Relaxed structures from a DFT study of these cases:
- the reaction InCl3(THF)* + THF(g) → InCl3(THF)2* at a top In atom (originally bonded to 5 O) on bare bixbyite In2O3(111)
- the reaction InCl3(THF)2* + 3 H* (on O) → In vacancy holding 3 H + InCl3(THF)2(g) at a top In atom (originally bonded to 5 O) on bare bixbyite In2O3(111)
- the reaction In* + 3 HCl(g) + 2 THF(g) → In vacancy holding 3 H + InCl3(THF)2(g) at a top In atom (originally bonded to 5 O) on bare bixbyite In2O3(111)
- the etch reaction 1/2 In2O3(s) + 3 HCl(g) + 2 THF(g) → InCl3(THF)2(g) + 1.5 H2O(g) of bulk In2O3 (Ia-3)
- a top In atom (originally bonded to 5 O) carrying 3 Cl and 1 THF (the surface has 3 H on its O atoms) on bare bixbyite In2O3(111)
- a top In atom (originally bonded to 5 O) carrying 3 Cl and 2 THF (the surface has 3 H on its O atoms) on bare bixbyite In2O3(111)

They can include metastable forms and reference structures, such as a clean host or a free molecule. Learned potentials proposed many of the starting structures, and made any amorphous part.

A slab (C8Cl3H19In48O74), relaxed in r2SCAN+rVV10 with the first 40 atoms held:
152
Lattice="14.3236 0 0 -7.1618 12.4046 0 0 0 27.5" pbc="T T F"
O -0.072 6.263 6
O 1.769 9.211 6
O -1.705 9.331 6
O 3.417 6.011 6.369
O -3.668 6.436 6.37
O 0.243 12.359 6.369
O 10.505 0.03 6.508
O 8.788 2.981 6.468
O 1.933 3.287 6.508
O 5.347 3.3 6.468
O 7.343 6.12 6.468
O 9.039 9.083 6.508
In -0.003 8.268 6.784
In 6.966 1.944 6.857
In 9.152 5.06 6.857
In 5.36 5.396 6.857
In -1.804 5.543 6.966
In 3.259 8.071 6.965
In -1.463 11.191 6.966
In 10.611 2.016 7.104
In 3.6 2.203 7.105
In 1.517 5.307 7.093
In 7.267 8.181 7.105
In -3.327 8.433 7.094
In 1.802 11.065 7.093
In 0.326 2.225 7.333
In -5.4 11.005 7.333
In 5.066 11.575 7.333
O 1.904 0.682 7.372
O 12.775 1.308 7.37
O 6.798 10.41 7.373
O 5.116 0.781 7.595
O 11.085 4.04 7.595
O 5.277 7.579 7.595
O -0.346 4.232 7.854
O 3.665 9.989 7.854
O -3.326 10.585 7.854
O 1.596 7.308 8.069
O -1.633 7.364 8.07
O 0.03 10.133 8.069
O 8.809 5.179 8.947
O 7.221 2.203 8.952
O 5.453 5.018 8.986
O 10.531 1.814 9.221
O 3.522 2.395 9.248
O 7.48 8.198 9.23
O 1.921 4.869 9.344
O 1.983 11.64 9.333
O -3.915 8.317 9.372
O 0.316 1.994 9.471
O -5.602 11.167 9.474
O 5.279 11.686 9.47
In 5.358 1.257 9.746
In 10.526 4.004 9.736
In 12.585 1.363 9.804
In 5.575 7.114 9.779
In 6.844 10.212 9.803
In 2.049 0.856 9.869
In 0.009 4.141 9.975
In 7.194 4.142 9.969
In 3.568 10.331 9.968
In -3.595 10.359 9.986
In 1.734 6.908 10.125
In -2.048 7.454 10.119
In 0.305 10.455 10.105
In 8.731 1.139 10.167
In 3.791 4.292 10.217
In 8.97 6.993 10.175
O -1.947 3.409 10.547
O -0.334 6.26 10.494
O 1.855 9.007 10.476
O -1.583 9.547 10.487
O 3.885 0.001 10.628
O 5.182 9.034 10.565
O 6.829 0.036 10.673
O 10.846 5.897 10.709
O 3.784 6.475 10.747
O 5.626 3.046 11.049
O 8.9 3.236 10.959
O 7.102 6.072 10.994
O 7.119 10.534 11.847
O 1.612 0.993 11.937
O 12.76 1.003 11.878
H 5.902 2.835 11.98
O 0.234 3.979 12.128
O -3.861 10.127 12.114
O 3.509 10.651 12.085
O 9.119 0.628 12.235
O 3.153 4.216 12.176
O 9.199 7.521 12.324
O 1.469 6.995 12.517
In -0.357 6.041 12.642
O -1.928 7.61 12.594
In 2.071 9.106 12.612
In -1.784 9.703 12.615
O 0.338 10.283 12.615
In 7.072 0.108 12.808
In -1.652 3.02 12.764
In 10.705 6.102 12.835
In 5.318 9.558 12.847
In 11.064 0.185 12.939
In 3.505 6.154 12.932
In -3.892 12.283 12.934
In 1.819 2.872 13.018
In 8.607 9.493 12.967
In 8.927 2.869 13.069
In 7.394 6.376 13.075
In 7.143 12.355 13.075
O 7.031 2.107 13.294
O 3.759 8.199 13.43
O -1.917 11.643 13.429
O -1.978 5.004 13.464
O 8.973 4.997 13.465
O 10.875 2.255 13.567
O 5.492 5.609 13.594
O 6.923 8.35 13.59
O 5.388 11.459 13.913
O -0.067 1.992 14.01
O -5.524 11.332 13.972
O 3.172 1.691 14.092
H 5.495 4.756 14.063
H 0.015 1.983 14.981
Cl 2.151 4.795 14.995
H -2.776 10.425 15.399
H 5.892 0.33 15.65
Cl 5.596 3.314 15.894
In 3.373 2.43 16.008
H -4.585 11.789 16.098
C -2.828 10.54 16.485
H -0.629 10.574 16.54
C 5.607 0.125 16.685
O 4.2 0.475 16.842
C -3.787 11.664 16.829
Cl 1.212 1.698 16.859
H -3.136 9.594 16.931
C -1.489 11.052 17.013
H 4.433 5.462 17.327
H 6.178 0.766 17.353
H 1.195 4.274 17.61
H -4.215 11.561 17.828
O 3.212 3.885 17.927
H 2.046 6.476 18.028
H -1.417 10.899 18.093
C 4.23 4.883 18.232
C 1.918 4.361 18.416
H 5.134 4.353 18.521
C 2.159 5.788 18.87
H 1.62 3.705 19.236
C 3.616 5.741 19.317
H 4.088 6.723 19.375
H 1.466 6.087 19.657
H 3.705 5.254 20.291

A slab (C8Cl3H19In48O74), relaxed in r2SCAN+rVV10 with the first 40 atoms held:
152
Lattice="14.3236 0 0 -7.1618 12.4046 0 0 0 27.5" pbc="T T F"
O -0.072 6.263 6
O 1.769 9.211 6
O -1.705 9.331 6
O 3.417 6.011 6.369
O -3.668 6.436 6.37
O 0.243 12.359 6.369
O 10.505 0.03 6.508
O 8.788 2.981 6.468
O 1.933 3.287 6.508
O 5.347 3.3 6.468
O 7.343 6.12 6.468
O 9.039 9.083 6.508
In -0.003 8.268 6.784
In 6.966 1.944 6.857
In 9.152 5.06 6.857
In 5.36 5.396 6.857
In -1.804 5.543 6.966
In 3.259 8.071 6.965
In -1.463 11.191 6.966
In 10.611 2.016 7.104
In 3.6 2.203 7.105
In 1.517 5.307 7.093
In 7.267 8.181 7.105
In -3.327 8.433 7.094
In 1.802 11.065 7.093
In 0.326 2.225 7.333
In -5.4 11.005 7.333
In 5.066 11.575 7.333
O 1.904 0.682 7.372
O 12.775 1.308 7.37
O 6.798 10.41 7.373
O 5.116 0.781 7.595
O 11.085 4.04 7.595
O 5.277 7.579 7.595
O -0.346 4.232 7.854
O 3.665 9.989 7.854
O -3.326 10.585 7.854
O 1.596 7.308 8.069
O -1.633 7.364 8.07
O 0.03 10.133 8.069
O 8.811 5.172 8.948
O 7.209 2.206 8.96
O 5.456 5.017 8.986
O 10.527 1.818 9.223
O 3.524 2.392 9.248
O 7.483 8.201 9.228
O 1.918 4.87 9.337
O 1.98 11.641 9.331
O -3.912 8.314 9.368
O 0.316 1.994 9.47
O -5.601 11.167 9.473
O 5.277 11.687 9.47
In 5.358 1.251 9.749
In 10.521 3.998 9.741
In 12.585 1.364 9.807
In 5.578 7.117 9.776
In 6.845 10.214 9.803
In 2.049 0.855 9.869
In 0.008 4.139 9.976
In 7.195 4.145 9.977
In 3.568 10.332 9.969
In -3.594 10.355 9.982
In 1.732 6.91 10.122
In -2.046 7.451 10.119
In 0.305 10.459 10.105
In 8.729 1.14 10.169
In 3.785 4.296 10.206
In 8.974 6.992 10.17
O -0.331 6.259 10.493
O 1.854 9.009 10.477
O -1.579 9.546 10.484
O -1.947 3.407 10.55
O 5.185 9.035 10.564
O -3.275 12.401 10.624
O 6.83 0.041 10.692
O 10.848 5.893 10.706
O 3.78 6.481 10.735
O 8.886 3.232 10.978
O 7.109 6.079 10.986
O 5.61 3.054 11.053
O 7.124 10.533 11.847
O 1.621 0.994 11.937
O 12.773 1.002 11.879
H 5.77 2.904 12.009
O 0.238 3.978 12.129
O -3.859 10.118 12.102
O 3.514 10.651 12.085
O 9.136 0.628 12.22
O 3.139 4.227 12.165
O 9.207 7.518 12.322
O 1.47 6.994 12.523
In -0.355 6.038 12.641
O -1.927 7.604 12.586
In 2.076 9.106 12.614
In -1.785 9.695 12.611
O 0.342 10.277 12.621
In 7.096 0.083 12.831
In -1.64 3.016 12.77
In 10.707 6.092 12.832
In 5.326 9.558 12.847
In 11.075 0.184 12.936
In 3.507 6.16 12.917
In -3.878 12.276 12.923
In 1.831 2.868 13.018
In 8.614 9.494 12.967
In 8.933 2.852 13.095
In 7.408 6.382 13.067
In 7.155 12.353 13.08
O 3.764 8.201 13.427
O -1.915 11.624 13.433
O 7.093 2.026 13.479
O -1.973 5.001 13.466
O 8.977 4.99 13.465
O 5.501 5.599 13.499
O 10.891 2.249 13.574
O 6.934 8.353 13.593
O 5.397 11.457 13.913
O 3.261 1.709 14.038
O -0.041 1.99 14.008
O -5.504 11.334 13.967
H 5.489 4.865 14.142
H 0.062 1.979 14.979
Cl 2.185 4.758 15.03
H -1.09 10.932 15.539
H 6.27 0.902 15.625
Cl 5.559 3.67 15.915
In 3.475 2.437 15.95
H -3.755 11.494 15.962
C 5.978 0.413 16.557
C -1.021 11.306 16.562
O 4.546 0.644 16.768
Cl 1.3 1.698 16.78
C -3.314 11.777 16.924
H -0.067 11.002 16.994
H -2.487 9.786 17.182
H 6.499 0.893 17.388
C -2.226 10.827 17.375
H 3.721 5.834 17.58
H -4.113 11.941 17.643
H 1.838 4.329 17.84
O 3.488 3.168 18.231
H -2.042 10.943 18.446
H 5.495 2.844 18.494
C 2.633 4.279 18.579
H 5.744 5.203 18.558
C 3.577 5.468 18.598
C 4.687 3.352 19.013
C 4.89 4.869 19.143
H 3.198 6.287 19.21
H 2.2 4.077 19.566
H 4.516 2.879 19.985
H 5.058 5.144 20.185

A slab (C8Cl3H19In48O74), relaxed in r2SCAN+rVV10 with the first 40 atoms held:
152
Lattice="14.3236 0 0 -7.1618 12.4046 0 0 0 27.5" pbc="T T F"
O -0.072 6.263 6
O 1.769 9.211 6
O -1.705 9.331 6
O 3.417 6.011 6.369
O -3.668 6.436 6.37
O 0.243 12.359 6.369
O 10.505 0.03 6.508
O 8.788 2.981 6.468
O 1.933 3.287 6.508
O 5.347 3.3 6.468
O 7.343 6.12 6.468
O 9.039 9.083 6.508
In -0.003 8.268 6.784
In 6.966 1.944 6.857
In 9.152 5.06 6.857
In 5.36 5.396 6.857
In -1.804 5.543 6.966
In 3.259 8.071 6.965
In -1.463 11.191 6.966
In 10.611 2.016 7.104
In 3.6 2.203 7.105
In 1.517 5.307 7.093
In 7.267 8.181 7.105
In -3.327 8.433 7.094
In 1.802 11.065 7.093
In 0.326 2.225 7.333
In -5.4 11.005 7.333
In 5.066 11.575 7.333
O 1.904 0.682 7.372
O 12.775 1.308 7.37
O 6.798 10.41 7.373
O 5.116 0.781 7.595
O 11.085 4.04 7.595
O 5.277 7.579 7.595
O -0.346 4.232 7.854
O 3.665 9.989 7.854
O -3.326 10.585 7.854
O 1.596 7.308 8.069
O -1.633 7.364 8.07
O 0.03 10.133 8.069
O 8.808 5.178 8.947
O 7.218 2.204 8.954
O 5.453 5.017 8.986
O 10.53 1.815 9.221
O 3.523 2.394 9.248
O 7.481 8.198 9.23
O 1.92 4.869 9.342
O 1.982 11.64 9.333
O -3.914 8.316 9.371
O 0.316 1.995 9.471
O -5.601 11.166 9.474
O 5.278 11.686 9.47
In 5.358 1.256 9.746
In 10.524 4.002 9.737
In 12.585 1.363 9.805
In 5.575 7.115 9.778
In 6.844 10.213 9.803
In 2.049 0.855 9.865
In 0.007 4.142 9.975
In 7.194 4.143 9.971
In 3.568 10.331 9.968
In -3.595 10.358 9.985
In 1.735 6.907 10.125
In -2.048 7.454 10.119
In 0.305 10.456 10.105
In 8.73 1.139 10.167
In 3.789 4.293 10.215
In 8.97 6.993 10.174
O -1.947 3.408 10.548
O -0.332 6.261 10.494
O 1.854 9.006 10.477
O -1.583 9.548 10.485
O 3.885 -0.001 10.626
O 5.183 9.034 10.564
O 6.829 0.037 10.676
O 10.846 5.896 10.708
O 3.783 6.475 10.746
O 8.896 3.235 10.963
O 7.102 6.074 10.993
O 5.622 3.048 11.05
O 7.12 10.533 11.848
O 1.612 0.99 11.933
O 12.762 1.002 11.878
H 5.874 2.85 11.987
O 0.233 3.982 12.128
O -3.861 10.125 12.112
O 3.508 10.651 12.085
O 9.122 0.628 12.23
O 3.145 4.218 12.173
O 9.2 7.521 12.323
O 1.469 6.992 12.524
In -0.359 6.042 12.641
O -1.93 7.61 12.589
In 2.072 9.104 12.613
In -1.783 9.701 12.613
O 0.339 10.281 12.616
In 7.077 0.104 12.811
In -1.65 3.019 12.767
In 10.704 6.1 12.834
In 5.32 9.558 12.847
In 11.065 0.185 12.938
In 3.508 6.153 12.931
In -3.891 12.28 12.927
In 1.817 2.867 13.009
In 8.608 9.494 12.968
In 8.926 2.865 13.075
In 7.397 6.378 13.074
In 7.143 12.355 13.078
O 7.04 2.091 13.332
O 3.761 8.198 13.426
O -1.916 11.64 13.428
O -1.979 5.004 13.462
O 8.973 4.996 13.464
O 10.876 2.254 13.567
O 5.496 5.605 13.576
O 6.926 8.351 13.592
O 5.388 11.458 13.913
O -0.06 1.991 14.006
O -5.52 11.333 13.973
O 3.185 1.692 14.079
H 5.498 4.79 14.109
H 0.031 1.992 14.979
Cl 2.191 4.784 15.023
H -2.845 10.492 15.407
H 5.814 0.39 15.588
Cl 5.587 3.422 15.919
In 3.358 2.48 15.974
H -4.615 11.88 16.14
C -2.862 10.615 16.493
H -0.664 10.638 16.474
C 5.585 0.194 16.638
O 4.188 0.553 16.872
Cl 1.174 1.804 16.85
C -3.808 11.745 16.858
H -3.16 9.673 16.954
C -1.504 11.124 16.973
H 6.194 0.838 17.269
H 4.143 5.348 17.256
H -4.223 11.64 17.863
O 3.263 3.66 18.018
H -1.397 10.979 18.051
C 3.869 4.956 18.231
H 6.005 4.875 18.651
H 3.108 5.597 18.686
H 3.279 1.872 19.025
H 5.59 2.616 19.053
C 3.474 2.922 19.236
C 5.061 4.721 19.171
C 4.907 3.252 19.617
H 2.755 3.279 19.983
H 5.02 5.404 20.019
H 5.098 3.108 20.681

A slab (C8Cl3H19In48O74), relaxed in r2SCAN+rVV10 with the first 40 atoms held:
152
Lattice="14.3236 0 0 -7.1618 12.4046 0 0 0 27.5" pbc="T T F"
O -0.072 6.263 6
O 1.769 9.211 6
O -1.705 9.331 6
O 3.417 6.011 6.369
O -3.668 6.436 6.37
O 0.243 12.359 6.369
O 10.505 0.03 6.508
O 8.788 2.981 6.468
O 1.933 3.287 6.508
O 5.347 3.3 6.468
O 7.343 6.12 6.468
O 9.039 9.083 6.508
In -0.003 8.268 6.784
In 6.966 1.944 6.857
In 9.152 5.06 6.857
In 5.36 5.396 6.857
In -1.804 5.543 6.966
In 3.259 8.071 6.965
In -1.463 11.191 6.966
In 10.611 2.016 7.104
In 3.6 2.203 7.105
In 1.517 5.307 7.093
In 7.267 8.181 7.105
In -3.327 8.433 7.094
In 1.802 11.065 7.093
In 0.326 2.225 7.333
In -5.4 11.005 7.333
In 5.066 11.575 7.333
O 1.904 0.682 7.372
O 12.775 1.308 7.37
O 6.798 10.41 7.373
O 5.116 0.781 7.595
O 11.085 4.04 7.595
O 5.277 7.579 7.595
O -0.346 4.232 7.854
O 3.665 9.989 7.854
O -3.326 10.585 7.854
O 1.596 7.308 8.069
O -1.633 7.364 8.07
O 0.03 10.133 8.069
O 7.25 2.189 8.945
O 5.443 5.072 8.965
O 8.787 5.128 8.955
O 10.513 1.815 9.223
O 3.456 2.375 9.241
O 7.494 8.204 9.228
O 1.976 11.628 9.349
O 1.942 4.862 9.401
O -3.926 8.292 9.36
O 0.297 1.982 9.485
O -5.594 11.142 9.471
O 5.295 11.675 9.467
In 2.049 0.834 9.794
In 5.388 1.332 9.808
In 12.556 1.36 9.827
In 10.506 3.975 9.75
In 5.59 7.111 9.76
In 6.852 10.214 9.806
In -3.59 10.327 9.946
In 7.122 4.112 10.014
In -0.006 4.151 9.969
In 3.578 10.321 9.972
In 1.753 6.923 10.108
In 8.97 6.945 10.135
In -2.048 7.441 10.107
In 0.304 10.455 10.128
In 8.711 1.134 10.171
In 3.817 4.241 10.293
O -0.297 6.305 10.503
O 1.911 8.984 10.522
O -1.623 9.535 10.456
O -1.949 3.404 10.575
O 5.226 9.027 10.597
O -3.242 12.37 10.551
O 10.861 5.88 10.684
O 3.788 6.459 10.74
O 6.845 0.076 10.79
O 5.521 3.116 11.006
O 8.863 3.238 11.013
O 7.113 6.086 10.988
O 1.663 0.86 11.894
O 12.643 0.961 11.882
O 7.192 10.575 11.879
O 0.268 4.039 12.092
O -3.886 10.153 12.122
O 3.559 10.679 12.061
O 9.123 0.745 12.234
O 9.236 7.492 12.295
O 3.122 4.262 12.387
O 0.308 10.205 12.4
In -0.338 6.063 12.635
O -1.944 7.594 12.579
In -1.766 9.666 12.589
O 1.483 7.038 12.713
In 2.107 9.194 12.718
In -3.711 12.267 12.702
In -1.563 2.965 12.844
In 10.744 6.057 12.808
In 3.546 6.27 12.846
In 5.359 9.592 12.846
In 1.751 2.771 12.936
In 8.623 9.428 12.891
In 14.244 0.052 13.026
In 0.108 12.347 12.972
In 10.998 0.13 13.1
In 9.039 2.851 13.099
H 5.475 4.613 13.121
In 7.438 6.359 13.053
H 4.27 2.283 13.432
O 9.008 4.975 13.416
O -1.838 11.592 13.411
O -1.937 4.987 13.469
O 5.511 5.521 13.467
O 3.832 8.236 13.458
O 6.969 8.338 13.605
O 3.521 1.737 13.715
O 10.944 2.227 13.685
O 0.07 1.985 13.924
O 5.465 11.438 13.948
O 7.33 1.891 13.972
O -5.443 11.348 14.028
Cl 1.947 11.222 14.745
H 2.534 4.275 14.921
H -5.418 11.406 14.989
H 3.337 6.378 15.715
H 10.382 1.249 15.881
H 3.384 2.234 15.928
In 6.835 2.26 15.922
H 5.564 5.571 15.866
C 2.633 4.305 16.013
O 4.853 3.658 16.105
Cl 7.944 4.299 16.446
C 3.431 5.552 16.426
C 3.535 3.171 16.451
H 1.636 4.254 16.452
C 4.881 5.053 16.527
Cl 5.465 0.572 16.834
C 10.006 1.654 16.823
H 10.022 2.74 16.778
O 8.613 1.245 16.981
H 0.827 11.704 17.346
H 3.088 5.928 17.39
H 3.189 11.412 17.421
H 3.486 3.013 17.535
H 5.257 5.094 17.551
H 11.779 0.938 17.837
C 8.538 0.082 17.864
C 10.71 1.052 18.017
C 2.82 12.121 18.164
H 7.986 0.387 18.755
H 10.565 1.676 18.902
H 2.926 11.679 19.155

A slab (C8Cl3H19In48O74), relaxed in r2SCAN+rVV10 with the first 40 atoms held:
152
Lattice="14.3236 0 0 -7.1618 12.4046 0 0 0 27.5" pbc="T T F"
O -0.072 6.263 6
O 1.769 9.211 6
O -1.705 9.331 6
O 3.417 6.011 6.369
O -3.668 6.436 6.37
O 0.243 12.359 6.369
O 10.505 0.03 6.508
O 8.788 2.981 6.468
O 1.933 3.287 6.508
O 5.347 3.3 6.468
O 7.343 6.12 6.468
O 9.039 9.083 6.508
In -0.003 8.268 6.784
In 6.966 1.944 6.857
In 9.152 5.06 6.857
In 5.36 5.396 6.857
In -1.804 5.543 6.966
In 3.259 8.071 6.965
In -1.463 11.191 6.966
In 10.611 2.016 7.104
In 3.6 2.203 7.105
In 1.517 5.307 7.093
In 7.267 8.181 7.105
In -3.327 8.433 7.094
In 1.802 11.065 7.093
In 0.326 2.225 7.333
In -5.4 11.005 7.333
In 5.066 11.575 7.333
O 1.904 0.682 7.372
O 12.775 1.308 7.37
O 6.798 10.41 7.373
O 5.116 0.781 7.595
O 11.085 4.04 7.595
O 5.277 7.579 7.595
O -0.346 4.232 7.854
O 3.665 9.989 7.854
O -3.326 10.585 7.854
O 1.596 7.308 8.069
O -1.633 7.364 8.07
O 0.03 10.133 8.069
O 7.258 2.169 8.939
O 5.429 5.039 8.941
O 8.787 5.133 8.94
O 10.546 1.811 9.236
O 3.465 2.372 9.236
O 7.466 8.196 9.214
O -3.907 8.316 9.335
O 1.943 4.844 9.364
O 1.99 11.63 9.364
O 0.307 1.986 9.483
O -5.602 11.171 9.484
O 5.301 11.674 9.496
In 10.528 4.035 9.742
In 5.35 1.315 9.787
In 12.59 1.35 9.821
In 5.563 7.108 9.758
In 6.873 10.185 9.85
In 2.047 0.847 9.857
In 0.027 4.13 9.974
In 7.133 4.102 9.966
In -3.599 10.348 9.99
In 3.578 10.317 9.974
In 1.739 6.889 10.113
In 8.965 6.961 10.092
In -2.057 7.438 10.129
In 0.297 10.44 10.094
In 8.736 1.136 10.159
In 3.852 4.253 10.215
O -1.942 3.405 10.542
O -0.312 6.226 10.489
O 1.85 8.995 10.489
O -1.588 9.57 10.485
O 5.182 9.025 10.594
O 3.877 0.009 10.66
O 6.839 0.04 10.682
O 10.84 5.902 10.746
O 3.771 6.482 10.739
O 8.9 3.214 10.949
O 7.035 6.028 10.939
O 5.596 3.066 11.021
O 12.789 1.034 11.939
O 7.193 10.421 11.906
O 1.589 0.998 11.966
O 9.047 7.53 12.096
O -3.852 10.13 12.126
O 3.49 10.67 12.092
O 0.209 3.93 12.19
O 3.171 4.246 12.183
O 9.073 0.686 12.335
O -1.874 7.632 12.471
H 6.416 2.55 12.572
In -0.387 6.047 12.634
O 1.457 6.986 12.563
In 2.07 9.104 12.617
In -1.808 9.701 12.63
O 0.33 10.266 12.649
In -1.739 3.104 12.718
In 7.089 0.033 12.774
In 3.493 6.197 12.898
In 5.358 9.516 12.855
In -3.907 12.239 12.905
In 11.072 0.176 12.963
In 1.875 2.891 12.958
In 9.002 2.965 13.017
H 5.431 4.611 13.035
In 7.365 6.4 12.985
In 10.643 6.367 12.971
In 7.158 12.242 13.033
In 8.734 9.349 13.182
O 7.003 2.164 13.28
O -2.054 5.069 13.423
O 3.761 8.21 13.449
O -1.903 11.682 13.448
O 8.931 5.031 13.474
O 5.47 5.483 13.463
O 10.873 2.253 13.59
O 6.905 8.299 13.703
O 5.393 11.42 13.905
O -5.503 11.321 14.008
O 3.135 1.675 14.152
O -4.134 8.034 14.377
Cl -0.096 1.959 14.702
H 5.202 3.198 14.811
Cl 2.206 4.701 15.08
H -4.24 7.86 15.316
H 7.202 4.393 15.479
H -3.432 10.169 15.53
H 6.036 1.919 15.712
H -2.382 12.292 15.659
C 5.635 2.929 15.772
In 2.596 2.183 16.03
H 5.167 5.584 16.134
C 6.598 3.974 16.286
H -5.708 11.489 16.273
C -3.13 10.443 16.542
C -2.784 11.917 16.601
O 4.553 2.903 16.768
H -2.29 9.813 16.838
O 3.112 0.183 16.869
C 5.647 4.992 16.917
H 7.268 3.552 17.039
C -5.097 11.605 17.171
H -4.935 9.452 17.312
H -2.111 12.16 17.428
C -4.327 10.34 17.489
C 4.633 4.105 17.61
H 6.14 5.666 17.617
H 3.634 4.53 17.683
Cl 1.375 2.628 17.978
H -5.676 12.011 17.998
H -3.999 10.334 18.531
H 4.966 3.775 18.596

A slab (C8Cl3H19In48O74), relaxed in r2SCAN+rVV10 with the first 40 atoms held:
152
Lattice="14.3236 0 0 -7.1618 12.4046 0 0 0 27.5" pbc="T T F"
O -0.072 6.263 6
O 1.769 9.211 6
O -1.705 9.331 6
O 3.417 6.011 6.369
O -3.668 6.436 6.37
O 0.243 12.359 6.369
O 10.505 0.03 6.508
O 8.788 2.981 6.468
O 1.933 3.287 6.508
O 5.347 3.3 6.468
O 7.343 6.12 6.468
O 9.039 9.083 6.508
In -0.003 8.268 6.784
In 6.966 1.944 6.857
In 9.152 5.06 6.857
In 5.36 5.396 6.857
In -1.804 5.543 6.966
In 3.259 8.071 6.965
In -1.463 11.191 6.966
In 10.611 2.016 7.104
In 3.6 2.203 7.105
In 1.517 5.307 7.093
In 7.267 8.181 7.105
In -3.327 8.433 7.094
In 1.802 11.065 7.093
In 0.326 2.225 7.333
In -5.4 11.005 7.333
In 5.066 11.575 7.333
O 1.904 0.682 7.372
O 12.775 1.308 7.37
O 6.798 10.41 7.373
O 5.116 0.781 7.595
O 11.085 4.04 7.595
O 5.277 7.579 7.595
O -0.346 4.232 7.854
O 3.665 9.989 7.854
O -3.326 10.585 7.854
O 1.596 7.308 8.069
O -1.633 7.364 8.07
O 0.03 10.133 8.069
O 7.222 2.189 8.948
O 8.798 5.156 8.932
O 5.427 4.991 8.963
O 10.547 1.819 9.231
O 7.464 8.192 9.213
O 3.518 2.39 9.253
O 1.912 4.859 9.349
O -3.91 8.32 9.324
O 1.986 11.639 9.34
O 0.316 1.994 9.482
O -5.607 11.176 9.48
O 5.3 11.679 9.493
In 5.356 1.244 9.745
In 12.589 1.353 9.825
In 10.531 4.037 9.752
In 5.565 7.112 9.763
In 2.046 0.852 9.863
In 7.18 4.122 9.948
In 6.87 10.187 9.851
In 0.005 4.138 9.976
In -3.61 10.344 9.992
In 3.574 10.328 9.973
In 1.714 6.916 10.118
In 8.971 6.973 10.095
In -2.06 7.451 10.131
In 0.295 10.462 10.105
In 8.743 1.14 10.168
In 3.788 4.301 10.178
O -1.943 3.406 10.544
O -0.324 6.233 10.485
O 1.845 9.012 10.486
O -1.593 9.58 10.476
O 3.869 0.008 10.641
O 5.182 9.025 10.581
O 6.834 0.049 10.686
O 10.842 5.911 10.743
O 3.758 6.485 10.72
O 8.896 3.231 10.945
O 7.021 6.017 10.944
O 5.643 3.01 11.065
O 12.805 1.045 11.936
O 7.189 10.432 11.903
O 1.602 1.005 11.967
H 5.992 2.757 11.966
O 9.042 7.54 12.088
O -3.859 10.136 12.121
O 3.516 10.657 12.087
O 0.214 3.943 12.182
O 3.219 4.223 12.164
O 9.119 0.644 12.251
O 1.459 6.988 12.534
O -1.877 7.65 12.469
In -0.392 6.062 12.633
In 2.065 9.126 12.618
In -1.796 9.725 12.624
O 0.334 10.303 12.631
In -1.751 3.114 12.727
In 7.085 0.124 12.813
In 11.073 0.188 12.947
In 3.494 6.195 12.896
In 5.353 9.525 12.856
In -3.907 12.24 12.919
In 1.875 2.903 12.954
In 8.93 2.936 13.049
In 7.373 6.401 12.996
In 10.637 6.368 12.973
In 7.156 12.252 13.035
In 8.73 9.356 13.178
O 7.033 2.144 13.317
H 5.446 4.598 13.282
O -2.048 5.083 13.425
O 3.752 8.209 13.437
O -1.916 11.685 13.44
O 8.936 5.044 13.463
O 5.466 5.536 13.524
O 10.855 2.266 13.563
O 6.901 8.307 13.693
O 5.39 11.435 13.903
O -5.509 11.329 14.011
O 3.144 1.695 14.143
O -4.152 8.035 14.376
Cl -0.088 1.983 14.691
H 5.328 2.979 14.828
Cl 2.239 4.734 15.044
H -4.276 7.854 15.312
H 7.241 4.331 15.448
H -3.451 10.179 15.518
H -2.363 12.284 15.663
C 5.724 2.835 15.83
H 6.151 1.836 15.89
In 2.643 2.197 16.028
H 5.196 5.521 16.065
C 6.654 3.941 16.281
H -5.715 11.526 16.278
C -3.145 10.442 16.533
C -2.777 11.91 16.601
O 4.594 2.884 16.78
H -2.315 9.798 16.824
O 3.126 0.193 16.863
C 5.687 4.969 16.869
H 7.344 3.578 17.047
C -5.096 11.63 17.172
H -4.966 9.474 17.294
H -2.106 12.139 17.434
H 6.173 5.678 17.54
C -4.344 10.351 17.478
C 4.691 4.096 17.6
H 3.692 4.518 17.689
Cl 1.402 2.677 17.95
H -5.662 12.041 18.005
H -4.015 10.331 18.52
H 5.047 3.785 18.586
